Relaxed structures from a DFT study of Pt(MeCp)Me3 adsorbed on Si(100)-(2×1), with one H on each dimer atom

They can include metastable forms and reference structures, such as a clean host or a free molecule. Learned potentials proposed many of the starting structures, and made any amorphous part.

A slab (C9H40PtSi56), relaxed in r2SCAN+rVV10 with the first 32 atoms held:
106
Lattice="10.8715 0 0 0 10.8715 0 0 0 31" pbc="T T F"
H 0.806 0.806 5.006
H 6.239 0.804 5
H 1.912 1.912 5.006
H 7.35 1.914 5
H 3.524 3.524 5.006
H 8.957 3.522 5
H 4.63 4.63 5.006
H 10.068 4.632 5
H 0.804 6.239 5
H 6.242 6.242 5.006
H 7.348 7.348 5.006
H 1.914 7.35 5
H 3.522 8.957 5
H 8.959 8.959 5.006
H 4.632 10.068 5
H 10.066 10.066 5.006
Si 0 0 5.928
Si 5.436 0 5.928
Si 2.718 2.718 5.928
Si 8.154 2.718 5.928
Si 0 5.436 5.928
Si 5.436 5.436 5.928
Si 2.718 8.154 5.928
Si 8.154 8.154 5.928
Si 4.077 1.359 7.287
Si 9.513 1.359 7.287
Si 1.359 4.077 7.287
Si 6.795 4.077 7.287
Si 4.077 6.795 7.287
Si 9.513 6.795 7.287
Si 1.359 9.513 7.287
Si 6.795 9.513 7.287
Si 8.131 0.022 8.644
Si 5.46 2.694 8.641
Si 10.849 2.742 8.645
Si 8.178 5.412 8.643
Si 2.693 5.46 8.643
Si 0.024 8.131 8.643
Si 5.413 8.177 8.645
Si 2.74 10.849 8.644
Si 1.359 1.36 9.92
Si 4.078 4.076 9.912
Si 6.796 6.793 9.917
Si 9.512 9.51 9.918
Si 6.795 1.359 10.083
Si 9.513 4.078 10.086
Si 1.357 6.795 10.085
Si 4.074 9.512 10.085
Si 2.723 2.719 11.231
Si 5.433 5.435 11.229
Si 8.158 8.147 11.235
Si 10.869 10.87 11.234
Si 5.434 0.001 11.482
Si 8.152 2.719 11.484
Si -0.001 5.439 11.49
Si 2.714 8.154 11.486
Si 9.586 1.283 12.725
Si 4.003 1.436 12.727
Si 1.443 4.005 12.719
Si 6.713 4.153 12.722
Si 4.15 6.716 12.722
Si 9.437 6.87 12.741
Si 6.869 9.433 12.715
Si 1.278 9.589 12.728
Si 2.211 0.508 13.942
Si 0.515 2.215 13.926
Si 4.93 3.225 13.949
Si 3.227 4.929 13.949
Si 7.635 5.943 13.941
Si 5.937 7.649 13.938
Si 8.651 10.362 13.939
Si 10.362 8.666 13.956
H 2.58 0.137 15.341
H 0.139 2.609 15.311
H 5.316 2.847 15.342
H 2.854 5.313 15.341
H 7.984 5.558 15.338
H 5.561 8.028 15.333
H 8.243 10.734 15.326
H 10.743 8.306 15.354
H 10.612 4.968 15.629
H 8.639 2.406 15.886
H 10.626 0.586 16.508
C 10.653 5.386 16.64
H 9.896 6.168 16.735
H 0.764 5.829 16.799
C 8.675 2.532 16.958
H 1.476 2.56 17.176
H 7.313 4.282 17.31
C 10.243 0.529 17.528
H 1.993 4.217 17.55
H 9.656 10.482 17.608
C 7.969 3.526 17.713
C 9.405 1.716 17.863
C 1.375 3.384 17.886
Pt 10.257 3.9 18.014
H 0.222 0.442 18.207
H 1.72 3.06 18.869
C 8.269 3.323 19.079
H 1.019 5.679 19.126
C 9.169 2.219 19.183
C 0.027 5.305 19.376
H 10.195 6.139 19.387
H 7.905 3.921 19.901
H 9.565 1.8 20.095
H 0.059 4.84 20.363

A slab (C9H40PtSi56), relaxed in r2SCAN+rVV10 with the first 32 atoms held:
106
Lattice="10.8715 0 0 0 10.8715 0 0 0 31" pbc="T T F"
H 0.806 0.806 5.006
H 6.239 0.804 5
H 1.912 1.912 5.006
H 7.35 1.914 5
H 3.524 3.524 5.006
H 8.957 3.522 5
H 4.63 4.63 5.006
H 10.068 4.632 5
H 0.804 6.239 5
H 6.242 6.242 5.006
H 7.348 7.348 5.006
H 1.914 7.35 5
H 3.522 8.957 5
H 8.959 8.959 5.006
H 4.632 10.068 5
H 10.066 10.066 5.006
Si 0 0 5.928
Si 5.436 0 5.928
Si 2.718 2.718 5.928
Si 8.154 2.718 5.928
Si 0 5.436 5.928
Si 5.436 5.436 5.928
Si 2.718 8.154 5.928
Si 8.154 8.154 5.928
Si 4.077 1.359 7.287
Si 9.513 1.359 7.287
Si 1.359 4.077 7.287
Si 6.795 4.077 7.287
Si 4.077 6.795 7.287
Si 9.513 6.795 7.287
Si 1.359 9.513 7.287
Si 6.795 9.513 7.287
Si 8.132 0.023 8.644
Si 5.46 2.695 8.645
Si 10.849 2.741 8.642
Si 8.179 5.412 8.643
Si 2.695 5.459 8.644
Si 0.024 8.13 8.646
Si 5.411 8.177 8.641
Si 2.74 10.849 8.643
Si 1.359 1.362 9.917
Si 4.077 4.078 9.92
Si 6.793 6.794 9.912
Si 9.514 9.514 9.92
Si 6.798 1.36 10.085
Si 9.516 4.077 10.084
Si 1.36 6.793 10.087
Si 4.075 9.511 10.082
Si 0.002 0.004 11.235
Si 2.716 2.721 11.235
Si 5.44 5.436 11.233
Si 8.147 8.153 11.227
Si 8.161 2.72 11.486
Si 0.003 5.432 11.489
Si 2.719 8.152 11.488
Si 5.435 10.869 11.478
Si 9.594 1.285 12.731
Si 4.002 1.432 12.715
Si 1.437 3.997 12.74
Si 6.726 4.155 12.724
Si 4.158 6.717 12.728
Si 9.43 6.87 12.715
Si 6.866 9.435 12.72
Si 1.283 9.59 12.726
Si 2.224 0.502 13.947
Si 4.94 3.214 13.934
Si 3.244 4.918 13.943
Si 7.648 5.946 13.948
Si 10.345 8.669 13.921
Si 8.649 10.37 13.938
Si 0.514 2.203 13.961
Si 5.944 7.649 13.95
H 2.635 0.116 15.329
H 5.314 2.835 15.33
H 2.905 5.29 15.346
H 8.033 5.568 15.342
H 5.562 8.028 15.344
H 10.71 8.297 15.312
H 8.27 10.738 15.334
H 0.134 2.579 15.355
H 2.159 7.925 15.742
H 0.233 6.012 15.78
H 0.123 10.514 16.232
H 0.946 4.763 16.799
C 0.461 5.743 16.812
C 2.118 7.754 16.808
H 9.315 7.888 17.074
C 0.269 10.672 17.304
H 10.39 5.637 17.354
H 1.143 0.438 17.456
C 1.348 6.753 17.457
H 3.544 9.288 17.619
H 10.261 0.304 17.706
C 2.858 8.476 17.803
H 8.888 9.429 17.845
C 9.451 8.504 17.967
Pt 0.593 8.854 18.218
H 9.07 7.968 18.838
C 1.595 6.864 18.863
C 2.541 7.916 19.062
H 1.177 6.226 19.627
H 9.912 10.304 19.814
C 0.018 9.84 19.93
H 2.921 8.245 20.018
H 0.754 10.611 20.165
H 10.845 9.115 20.744

A slab (C9H40PtSi56), relaxed in r2SCAN+rVV10 with the first 32 atoms held:
106
Lattice="10.8715 0 0 0 10.8715 0 0 0 31" pbc="T T F"
H 0.806 0.806 5.006
H 6.239 0.804 5
H 1.912 1.912 5.006
H 7.35 1.914 5
H 3.524 3.524 5.006
H 8.957 3.522 5
H 4.63 4.63 5.006
H 10.068 4.632 5
H 0.804 6.239 5
H 6.242 6.242 5.006
H 7.348 7.348 5.006
H 1.914 7.35 5
H 3.522 8.957 5
H 8.959 8.959 5.006
H 4.632 10.068 5
H 10.066 10.066 5.006
Si 0 0 5.928
Si 5.436 0 5.928
Si 2.718 2.718 5.928
Si 8.154 2.718 5.928
Si 0 5.436 5.928
Si 5.436 5.436 5.928
Si 2.718 8.154 5.928
Si 8.154 8.154 5.928
Si 4.077 1.359 7.287
Si 9.513 1.359 7.287
Si 1.359 4.077 7.287
Si 6.795 4.077 7.287
Si 4.077 6.795 7.287
Si 9.513 6.795 7.287
Si 1.359 9.513 7.287
Si 6.795 9.513 7.287
Si 8.131 0.022 8.644
Si 5.46 2.694 8.641
Si 10.849 2.742 8.645
Si 8.178 5.412 8.643
Si 2.694 5.46 8.643
Si 0.024 8.131 8.643
Si 5.413 8.177 8.645
Si 2.74 10.849 8.644
Si 1.359 1.36 9.92
Si 4.079 4.077 9.913
Si 6.797 6.793 9.917
Si 9.512 9.51 9.918
Si 6.794 1.359 10.083
Si 9.513 4.079 10.086
Si 1.357 6.796 10.085
Si 4.075 9.513 10.085
Si 2.723 2.72 11.231
Si 5.434 5.436 11.229
Si 8.158 8.147 11.236
Si 10.87 10.87 11.233
Si 5.434 0.001 11.483
Si 8.152 2.719 11.483
Si -0.001 5.44 11.489
Si 2.715 8.154 11.486
Si 9.586 1.283 12.723
Si 4.002 1.437 12.727
Si 1.443 4.006 12.719
Si 6.714 4.153 12.722
Si 4.152 6.717 12.721
Si 9.438 6.871 12.741
Si 6.869 9.433 12.716
Si 1.279 9.59 12.729
Si 2.209 0.51 13.943
Si 0.513 2.216 13.924
Si 4.93 3.225 13.949
Si 3.228 4.93 13.947
Si 7.636 5.942 13.943
Si 5.938 7.648 13.938
Si 8.651 10.364 13.939
Si 10.362 8.667 13.956
H 2.578 0.138 15.342
H 0.132 2.612 15.307
H 5.315 2.849 15.343
H 2.857 5.319 15.338
H 7.99 5.556 15.339
H 5.561 8.028 15.333
H 8.244 10.738 15.326
H 10.743 8.306 15.354
H 10.664 4.971 15.633
H 8.644 2.43 15.94
H 10.633 0.585 16.488
C 10.705 5.388 16.644
H 9.934 6.153 16.749
H 0.809 5.85 16.796
C 8.718 2.55 17.011
H 1.521 2.514 17.122
H 2.063 4.178 17.422
H 7.395 4.318 17.419
C 10.276 0.523 17.517
H 9.675 10.485 17.602
C 1.458 3.359 17.812
C 8.052 3.55 17.796
C 9.467 1.719 17.887
Pt 10.351 3.893 18.02
H 0.27 0.414 18.172
H 1.851 3.062 18.786
H 1.182 5.631 19.093
C 9.282 2.217 19.217
C 8.395 3.334 19.15
C 0.19 5.275 19.37
H 10.376 6.123 19.409
H 8.067 3.931 19.987
H 9.703 1.786 20.112
H 0.244 4.802 20.352

A slab (C9H40PtSi56), relaxed in r2SCAN+rVV10 with the first 32 atoms held:
106
Lattice="10.8715 0 0 0 10.8715 0 0 0 31" pbc="T T F"
H 0.806 0.806 5.006
H 6.239 0.804 5
H 1.912 1.912 5.006
H 7.35 1.914 5
H 3.524 3.524 5.006
H 8.957 3.522 5
H 4.63 4.63 5.006
H 10.068 4.632 5
H 0.804 6.239 5
H 6.242 6.242 5.006
H 7.348 7.348 5.006
H 1.914 7.35 5
H 3.522 8.957 5
H 8.959 8.959 5.006
H 4.632 10.068 5
H 10.066 10.066 5.006
Si 0 0 5.928
Si 5.436 0 5.928
Si 2.718 2.718 5.928
Si 8.154 2.718 5.928
Si 0 5.436 5.928
Si 5.436 5.436 5.928
Si 2.718 8.154 5.928
Si 8.154 8.154 5.928
Si 4.077 1.359 7.287
Si 9.513 1.359 7.287
Si 1.359 4.077 7.287
Si 6.795 4.077 7.287
Si 4.077 6.795 7.287
Si 9.513 6.795 7.287
Si 1.359 9.513 7.287
Si 6.795 9.513 7.287
Si 8.13 0.024 8.646
Si 5.459 2.695 8.644
Si 10.849 2.74 8.644
Si 8.177 5.411 8.641
Si 2.695 5.46 8.645
Si 0.023 8.132 8.644
Si 5.412 8.179 8.643
Si 2.742 10.849 8.642
Si 1.362 1.359 9.917
Si 4.078 4.077 9.92
Si 6.795 6.794 9.912
Si 9.514 9.514 9.921
Si 6.793 1.36 10.087
Si 9.511 4.075 10.082
Si 1.36 6.798 10.085
Si 4.077 9.516 10.084
Si 0.005 0.002 11.235
Si 2.721 2.716 11.235
Si 5.437 5.44 11.233
Si 8.153 8.148 11.228
Si 5.433 0.003 11.49
Si 8.152 2.719 11.488
Si 10.869 5.435 11.479
Si 2.719 8.161 11.487
Si 9.591 1.283 12.726
Si 3.997 1.437 12.739
Si 1.432 4.002 12.716
Si 6.718 4.158 12.728
Si 4.155 6.725 12.725
Si 9.435 6.867 12.721
Si 6.87 9.431 12.718
Si 1.285 9.594 12.733
Si 0.502 2.224 13.948
Si 4.92 3.242 13.943
Si 3.215 4.939 13.935
Si 5.945 7.648 13.949
Si 10.37 8.65 13.94
Si 8.669 10.347 13.924
Si 2.204 0.515 13.962
Si 7.649 5.944 13.951
H 0.115 2.636 15.328
H 5.294 2.901 15.345
H 2.836 5.313 15.331
H 8.028 5.563 15.345
H 5.567 8.031 15.343
H 10.738 8.269 15.336
H 8.296 10.716 15.315
H 2.583 0.135 15.356
H 7.958 2.173 15.77
H 6.032 0.269 15.859
H 10.542 0.105 16.236
C 7.807 2.144 16.839
C 5.785 0.502 16.896
H 4.808 0.99 16.902
H 7.945 9.347 17.108
C 10.721 0.276 17.301
H 0.491 1.152 17.419
H 5.686 10.434 17.443
C 6.813 1.388 17.515
H 9.366 3.566 17.608
H 0.359 10.277 17.713
C 8.552 2.888 17.814
H 9.476 8.911 17.894
C 8.555 9.484 18.004
Pt 8.922 0.625 18.243
C 6.952 1.648 18.916
H 8.009 9.114 18.874
C 8.014 2.588 19.087
H 6.326 1.243 19.696
H 10.359 9.931 19.84
C 9.933 0.056 19.943
H 8.365 2.978 20.03
H 10.735 0.77 20.139
H 9.228 0.058 20.776
